Relaxed structures: Fm-3m CaS(100) on I4/mmm Ca4As2O(001)

5 cells of CaS(100) on 4 of Ca4As2O(001), with [031] along [010]; the film is strained by +0.8% and +0.8% in the plane and +0.0% along its normal. The learned potential PET-MAD placed the film on the substrate, for up to three pairs of terminations. DFT then relaxed up to 6 Å on each side of the interface, with the rest of the substrate held and the rest of the film rigid, and the same atoms of each slab alone.

The interface (24 As, 83 Ca, 12 O and 35 S atoms), relaxed in r2SCAN+rVV10:
154
Lattice="9.0607 0 0 0 9.0607 0 0 0 53.76" pbc="T T F"
Ca 0.002 0.004 6.717
Ca 4.532 0.004 6.717
Ca 0.002 4.535 6.717
Ca 4.532 4.535 6.717
As 2.263 2.263 7.123
As 6.793 2.263 7.123
As 2.263 6.793 7.123
As 6.793 6.793 7.123
Ca 2.263 0 9.235
Ca 6.793 0 9.235
Ca 4.527 2.265 9.237
Ca 9.058 2.265 9.237
O -0.001 4.529 9.188
Ca 2.263 4.531 9.235
O 4.53 4.529 9.188
Ca 6.793 4.531 9.235
Ca 4.527 6.795 9.237
Ca 9.058 6.795 9.237
O -0.001 9.06 9.188
O 4.53 9.06 9.188
As 2.265 2.265 11.335
As 6.795 2.265 11.335
As 2.265 6.795 11.335
As 6.795 6.795 11.335
Ca 0 0 11.865
Ca 4.53 0 11.865
Ca 0 4.53 11.865
Ca 4.53 4.53 11.865
Ca 2.265 2.265 14.28
Ca 6.795 2.265 14.28
Ca 2.265 6.795 14.28
Ca 6.795 6.795 14.28
As 0 0 14.809
As 4.53 0 14.809
As 0 4.53 14.809
As 4.53 4.53 14.809
Ca 2.265 0 16.912
Ca 6.795 0 16.912
Ca 0 2.265 16.912
O 2.265 2.265 16.912
Ca 4.53 2.265 16.912
O 6.795 2.265 16.912
Ca 2.265 4.53 16.912
Ca 6.795 4.53 16.912
Ca 0 6.795 16.912
O 2.265 6.795 16.912
Ca 4.53 6.795 16.912
O 6.795 6.795 16.912
As 0 0 19.014
As 4.53 0 19.014
As 0 4.53 19.014
As 4.53 4.53 19.014
Ca 2.265 2.265 19.544
Ca 6.795 2.265 19.544
Ca 2.265 6.795 19.544
Ca 6.795 6.795 19.544
Ca 0 0 21.959
Ca 4.53 0 21.959
Ca 0 4.53 21.959
Ca 4.53 4.53 21.959
As 2.265 2.265 22.488
As 6.795 2.265 22.488
As 2.265 6.795 22.488
As 6.795 6.795 22.488
Ca 4.514 2.243 24.549
Ca 0.022 2.297 24.568
Ca 2.239 4.545 24.62
O 4.511 4.501 24.594
Ca 6.763 4.546 24.552
O 9.022 4.551 24.648
Ca 0.016 6.825 24.639
Ca 4.518 6.774 24.627
Ca 2.294 9.025 24.635
O 4.562 9.048 24.607
Ca 6.819 9.056 24.56
O 0.018 0.04 24.664
As 2.318 2.204 26.724
As 6.786 2.314 26.714
As 2.282 6.723 26.706
As 6.779 6.851 26.717
Ca 0.096 0.296 27.147
Ca 4.387 4.307 27.147
Ca 8.754 4.679 27.148
Ca 4.774 9.012 27.147
Ca 6.711 2.509 29.852
S 0.24 1.472 29.965
S 4.067 3.618 29.974
S 7.77 5.137 29.984
S 5.62 8.959 29.966
Ca 2.911 0.84 30.054
Ca 1.426 4.458 30.146
Ca 4.845 6.323 30.064
S 2.125 7.168 30.24
Ca 8.434 7.827 30.163
Ca 0.301 1.634 32.832
S 6.681 2.552 32.827
Ca 7.606 5.227 32.845
Ca 5.735 8.944 32.846
S 3.036 0.816 32.865
Ca 4.013 3.497 32.853
S 1.279 4.346 32.882
S 4.908 6.211 32.857
Ca 2.154 7.124 32.921
S 8.435 7.973 32.895
Ca 3.055 0.755 35.694
S 0.337 1.661 35.694
Ca 6.679 2.567 35.694
S 3.961 3.473 35.694
Ca 1.243 4.379 35.694
S 7.586 5.285 35.694
Ca 4.867 6.191 35.694
S 2.149 7.097 35.694
Ca 8.492 8.003 35.694
S 5.774 8.909 35.694
S 3.055 0.755 38.535
Ca 0.337 1.661 38.535
S 6.679 2.567 38.535
Ca 3.961 3.473 38.535
S 1.243 4.379 38.535
Ca 7.586 5.285 38.535
S 4.867 6.191 38.535
Ca 2.149 7.097 38.535
S 8.492 8.003 38.535
Ca 5.774 8.909 38.535
Ca 3.055 0.755 41.376
S 0.337 1.661 41.376
Ca 6.679 2.567 41.376
S 3.961 3.473 41.376
Ca 1.243 4.379 41.376
S 7.586 5.285 41.376
Ca 4.867 6.191 41.376
S 2.149 7.097 41.376
Ca 8.492 8.003 41.376
S 5.774 8.909 41.376
S 3.057 0.753 44.192
Ca 0.342 1.66 44.227
S 6.681 2.566 44.192
Ca 3.966 3.472 44.227
S 1.244 4.378 44.192
Ca 7.59 5.284 44.227
S 4.869 6.19 44.192
Ca 2.154 7.096 44.227
S 8.493 8.002 44.192
Ca 5.778 8.908 44.227
Ca 3.061 0.751 46.976
Ca 6.685 2.563 46.976
Ca 1.249 4.375 46.976
Ca 4.873 6.187 46.976
Ca 8.498 7.999 46.976
S 0.342 1.658 47.059
S 3.967 3.47 47.059
S 7.591 5.282 47.059
S 2.154 7.095 47.059
S 5.779 8.907 47.059

The strained slab of Fm-3m CaS(100) alone (35 Ca and 35 S atoms), relaxed in r2SCAN+rVV10:
70
Lattice="9.0607 0 0 0 9.0607 0 0 0 30.24" pbc="T T F"
S 0.337 1.672 6.596
S 3.961 3.485 6.596
S 7.585 5.296 6.596
S 2.148 7.108 6.596
S 5.774 8.921 6.596
Ca 3.054 0.765 6.681
Ca 6.678 2.577 6.681
Ca 1.242 4.389 6.681
Ca 4.868 6.202 6.681
Ca 8.491 8.013 6.68
Ca 0.335 1.673 9.429
Ca 3.959 3.485 9.43
Ca 7.583 5.298 9.429
Ca 2.147 7.109 9.429
Ca 5.771 8.922 9.429
S 3.051 0.769 9.462
S 6.675 2.579 9.461
S 1.24 4.392 9.461
S 4.864 6.205 9.461
S 8.488 8.017 9.461
Ca 3.051 0.77 12.279
S 0.333 1.676 12.279
Ca 6.675 2.582 12.279
S 3.957 3.488 12.279
Ca 1.239 4.394 12.279
S 7.581 5.3 12.279
Ca 4.863 6.206 12.279
S 2.145 7.112 12.279
Ca 8.487 8.018 12.279
S 5.769 8.924 12.279
S 3.051 0.77 15.12
Ca 0.333 1.676 15.12
S 6.675 2.582 15.12
Ca 3.957 3.488 15.12
S 1.239 4.394 15.12
Ca 7.581 5.3 15.12
S 4.863 6.206 15.12
Ca 2.145 7.112 15.12
S 8.487 8.018 15.12
Ca 5.769 8.924 15.12
Ca 3.051 0.77 17.962
S 0.333 1.676 17.962
Ca 6.675 2.582 17.962
S 3.957 3.488 17.962
Ca 1.239 4.394 17.962
S 7.581 5.3 17.962
Ca 4.863 6.206 17.962
S 2.145 7.112 17.962
Ca 8.487 8.018 17.962
S 5.769 8.924 17.962
S 3.052 0.769 20.778
Ca 0.337 1.675 20.812
S 6.676 2.581 20.778
Ca 3.961 3.487 20.812
S 1.24 4.393 20.778
Ca 7.586 5.299 20.812
S 4.864 6.205 20.778
Ca 2.149 7.111 20.812
S 8.489 8.017 20.778
Ca 5.774 8.923 20.812
Ca 3.057 0.766 23.561
S 0.338 1.673 23.644
Ca 6.681 2.578 23.561
S 3.962 3.485 23.644
Ca 1.245 4.39 23.561
S 7.587 5.297 23.644
Ca 4.869 6.202 23.561
S 2.15 7.109 23.644
Ca 8.493 8.014 23.561
S 5.774 8.922 23.644
